Relaxed surfaces of KSb3S5 (P21/c)

Miller indices refer to the conventional cell with roughly a = 7.3 Å, b = 15.8 Å, c = 9.0 Å, beta = 113.7°. A slab's termination, or an adsorbate's site, needn't be the most stable one. Unless it was free, the lattice is the bulk crystal's, which may come from another functional.

A (11-1) slab (8 K, 40 S and 24 Sb atoms), relaxed in r2SCAN+rVV10:
72
Lattice="9.0296 0 0 -3.1424 16.999 0 0 0 28.0072" pbc="T T F"
S 0.291 6.59 7.792
S 3.47 3.415 8.498
Sb 7.079 7.203 8.525
S 3.804 6.965 8.941
K 0.304 3.505 9.022
Sb 4.066 1.016 9.109
S 6.497 1.519 9.278
K 2.651 12.041 9.344
S -0.324 11.496 9.442
Sb 4.359 16.22 9.528
S 0.875 0.324 9.618
S 6.63 5.069 9.625
Sb 1.545 7.791 9.647
Sb -1.09 13.688 9.67
S 1.777 15.105 9.736
S 5.442 13.127 10.134
Sb 4.13 4.952 10.271
S -1.256 8.394 10.638
S 1.3 5.965 11.205
S 3.684 1.134 11.517
Sb 4.936 9.293 11.505
S 4.41 16.244 11.946
Sb 1.209 0.424 12.002
S 0.396 2.796 12.131
S -0.755 14.2 12.114
S 2.487 9.37 12.207
Sb 1.635 15.146 12.152
Sb 7.783 6.517 12.261
K 6.331 2.512 12.383
S 2.657 12.843 12.463
Sb 5.083 13.348 12.53
K -0.15 11.086 12.555
S 5.32 7.315 12.884
S 5.777 10.928 13.102
Sb 2.111 7.583 13.846
S 3.465 3.576 14.022
S -0.322 8.071 13.986
Sb 1.032 4.065 14.161
S 6.395 0.72 14.906
S 6.852 4.332 15.123
K 3.293 0.561 15.453
Sb 3.947 15.299 15.477
S -2.657 15.803 15.544
K 5.841 9.135 15.624
Sb 4.389 5.131 15.747
S 0.655 2.277 15.8
S 2.747 8.852 15.876
Sb -1.635 13.501 15.855
S 0.755 14.446 15.893
Sb 1.934 11.224 16.006
S 4.619 12.403 16.061
Sb 7.236 2.354 16.502
S -0.542 10.514 16.49
S 1.842 5.682 16.802
S 4.398 3.254 17.369
Sb -0.988 6.695 17.736
S 3.587 15.519 17.873
S -1.777 13.541 18.271
Sb 1.09 14.958 18.337
Sb 1.598 3.856 18.361
S 5.542 6.578 18.383
S 2.268 11.323 18.389
Sb 4.671 12.426 18.479
S 3.466 0.151 18.565
S 5.675 10.129 18.729
K -2.651 16.605 18.663
Sb -0.924 10.631 18.898
K 2.838 8.142 18.985
S -0.661 4.683 19.067
Sb 5.093 4.444 19.482
S -0.328 8.233 19.509
S 2.852 5.057 20.215

A (10-1) slab (8 K, 40 S and 24 Sb atoms), relaxed in r2SCAN+rVV10:
72
Lattice="9.0296 0 0 0 15.6038 0 0 0 30.7736" pbc="T T F"
S 0.299 5.944 7.719
Sb 7.073 6.793 8.152
S 3.803 6.688 8.546
Sb 1.589 7.778 8.884
S 7.783 8.778 9.548
S 3.369 3.367 9.682
S 6.599 5.335 10.026
Sb 4.929 10.072 10.017
K 0.231 3.651 10.095
K 8.748 11.999 10.486
S 5.735 12.171 10.588
Sb 4.031 5.523 10.664
S 2.433 10.425 10.65
Sb 3.963 1.414 11.15
S 6.389 1.92 11.086
S 1.391 6.793 11.073
Sb 7.653 7.773 11.825
S 0.782 0.925 11.934
S 5.287 8.673 12.097
Sb 7.348 15.509 12.252
Sb 2.082 9.328 12.792
S 8.663 9.822 12.832
S 4.83 14.596 12.959
S 0.358 4.276 13.199
S 3.628 2.477 13.339
Sb 2.018 13.483 13.373
K 6.28 4.135 13.508
K 5.854 11.508 13.663
Sb 1.177 2.089 14.019
S 8.582 13.063 13.979
S 2.771 11.292 14.222
S 7.383 0.94 14.438
S 3.44 5.794 14.513
Sb 1.025 6.273 14.589
Sb 4.834 0.055 15.133
S 6.859 6.862 15.316
S 2.369 14.664 15.458
Sb 4.394 7.857 15.641
Sb 8.203 14.074 16.184
S 1.845 8.742 16.336
S 5.788 13.596 16.261
S 6.458 3.49 16.552
S 0.646 5.261 16.795
Sb 8.051 9.891 16.755
K 3.375 3.706 17.111
K 2.948 11.937 17.265
Sb 7.211 5.681 17.401
S 5.601 10.279 17.435
S 8.871 12.078 17.575
S 4.398 6.794 17.815
S 0.566 2.02 17.942
Sb 7.147 1.526 17.982
Sb 1.88 7.707 18.522
S 3.942 0.871 18.676
S 8.446 8.727 18.84
Sb 1.575 15.575 18.949
Sb 5.265 9.216 19.624
S 2.839 9.722 19.687
S 7.837 14.595 19.7
S 6.795 2.623 20.123
Sb 5.197 13.325 20.11
S 3.494 4.37 20.186
K 0.481 4.197 20.288
K 8.997 11.453 20.679
S 2.629 13.137 20.748
Sb 4.299 2.27 20.757
S 5.86 11.168 21.092
S 1.445 0.976 21.226
Sb 7.639 15.579 21.89
S 5.426 14.489 22.228
Sb 2.156 14.595 22.621
S 8.929 13.746 23.055

A (010) slab (4 K, 20 S and 12 Sb atoms), relaxed in r2SCAN+rVV10:
36
Lattice="7.4404 0 0 3.8136 8.1848 0 0 0 31.2945" pbc="T T F"
Sb 5.015 5.863 7.999
S 5.604 8.146 8.77
S 6.992 4.989 8.965
Sb 2.515 3.185 9.399
S 3.441 5.474 9.881
Sb 7.704 7.42 9.871
S 4.422 1.91 10.053
S 8.505 3.113 11.408
K 7.386 0.199 11.482
K 5.623 4.21 11.882
S 6.652 7.2 12.091
S 10.031 6.01 13.208
S 5.248 1.344 13.622
Sb 2.116 3.477 13.632
Sb 8.148 7.289 14.122
S 1.224 0.844 14.654
S 7.444 4.104 14.678
Sb 4.576 6.392 15.614
Sb 6.678 1.793 15.68
S 3.81 4.08 16.617
S 10.03 7.341 16.64
Sb 3.106 0.896 17.172
Sb 9.138 4.708 17.663
S 6.006 6.841 17.672
S 1.223 2.174 18.086
S 4.602 0.984 19.203
K 5.631 3.975 19.413
K 3.868 7.986 19.813
S 2.749 5.071 19.886
S 6.832 6.274 21.241
Sb 3.55 0.765 21.424
S 7.813 2.711 21.413
Sb 8.739 4.999 21.896
S 4.262 3.196 22.33
S 5.65 0.039 22.524
Sb 6.239 2.322 23.295

A (12-1) slab (12 K, 60 S and 36 Sb atoms), relaxed in r2SCAN+rVV10 with the first 50 atoms held:
108
Lattice="9.0296 0 0 2.7448 20.6257 0 0 0 31.0252" pbc="T T F"
Sb 4.046 4.078 11.892
Sb 1.293 6.899 11.909
S 6.343 20.45 11.868
Sb 3.847 19.743 12.061
S 0.334 1.315 12.886
S 1.287 4.681 12.899
K 2.768 10.785 12.882
K 6.261 1.019 13.041
S 7.742 7.124 13.024
S 8.696 10.489 13.037
Sb 7.927 12.688 13.862
Sb 7.737 4.906 14.014
Sb 4.984 7.727 14.031
S 5.431 11.981 14.055
S 10.686 13.772 14.313
Sb 4.236 14.908 14.374
Sb 9.85 16.734 14.649
S 3.443 1.654 14.835
S 2.487 7.638 14.759
S 6.677 15.854 14.801
S 5.296 5.465 14.889
S 3.244 17.181 14.885
S 9.165 19.158 14.938
Sb 1.02 1.952 15.243
K 6.063 19.048 15.254
Sb 2.123 5.442 15.782
K 8.854 8.972 15.772
S 6.876 1.929 16.136
S 5.752 8.861 16.087
S 2.643 10.839 16.141
S 8.729 5.74 16.19
S 8.24 12.166 16.224
S 3.4 20.381 16.267
Sb 5.066 11.286 16.376
Sb 10.68 13.112 16.651
S 4.231 14.248 16.712
Sb 4.435 2.488 17.011
S 9.486 16.039 16.971
Sb 9.933 20.293 16.994
Sb 6.99 15.332 17.163
S 4.43 0.27 18.002
K 5.911 6.375 17.984
S 6.221 17.531 17.989
S 1.855 2.713 18.126
S 2.809 6.079 18.139
K 3.119 17.234 18.143
Sb 2.04 8.277 18.964
Sb 1.85 0.495 19.117
Sb 8.126 3.317 19.133
S 8.573 7.57 19.157
S 5.432 15.001 7.71
K 8.45 15.275 7.886
S 4.535 11.683 7.981
Sb 4.73 16.98 8.678
Sb 2.126 12.202 8.839
S 2.197 16.305 8.916
Sb 4.525 9.52 8.972
S 7.603 18.195 9.181
Sb 10.15 19.321 9.331
S 8.373 11.899 9.459
Sb 3.98 0.564 9.568
S 2.199 9.875 9.739
S 6.41 0.976 9.829
S 3.36 3.022 9.788
S 9.212 6.128 9.776
S 3.542 20.353 9.753
K 9.236 2.87 10.122
K 5.753 13.448 10.423
Sb 6.959 6.532 10.618
Sb 7.999 9.958 10.707
S 2.651 13.247 10.972
S 3.707 6.376 11.114
S 8.488 15.189 11.074
S 6.542 4.219 11.177
S 5.531 10.137 11.166
Sb 10.911 15.692 11.24
S 5.071 16.587 11.156
Sb 7.442 17.472 11.49
S 10.198 18.626 11.646
S 4.718 9.394 19.379
Sb 7.475 10.548 19.536
S 5.63 3.175 19.849
Sb 4.006 12.328 19.786
S 8.465 1.018 19.911
S 9.846 11.433 19.869
S 9.386 17.883 19.859
S 6.429 12.83 19.951
S 3.236 14.773 20.053
Sb 6.918 18.062 20.318
Sb 5.213 0.862 20.407
K 9.164 14.572 20.602
K 2.936 4.525 20.904
S 2.96 1.266 21.249
S 8.812 4.372 21.237
S 5.762 6.418 21.196
S 2.345 7.667 21.273
S 3.688 18.145 21.287
Sb 8.192 6.83 21.457
S 6.544 16.121 21.567
Sb 4.767 8.699 21.694
S 7.313 9.825 21.844
S 3.69 11.715 22.11
Sb 10.392 18.5 22.053
Sb 3.761 15.817 22.187
Sb 10.187 11.039 22.347
S 10.382 16.337 23.044
K 6.466 12.745 23.14
S 9.485 13.018 23.316
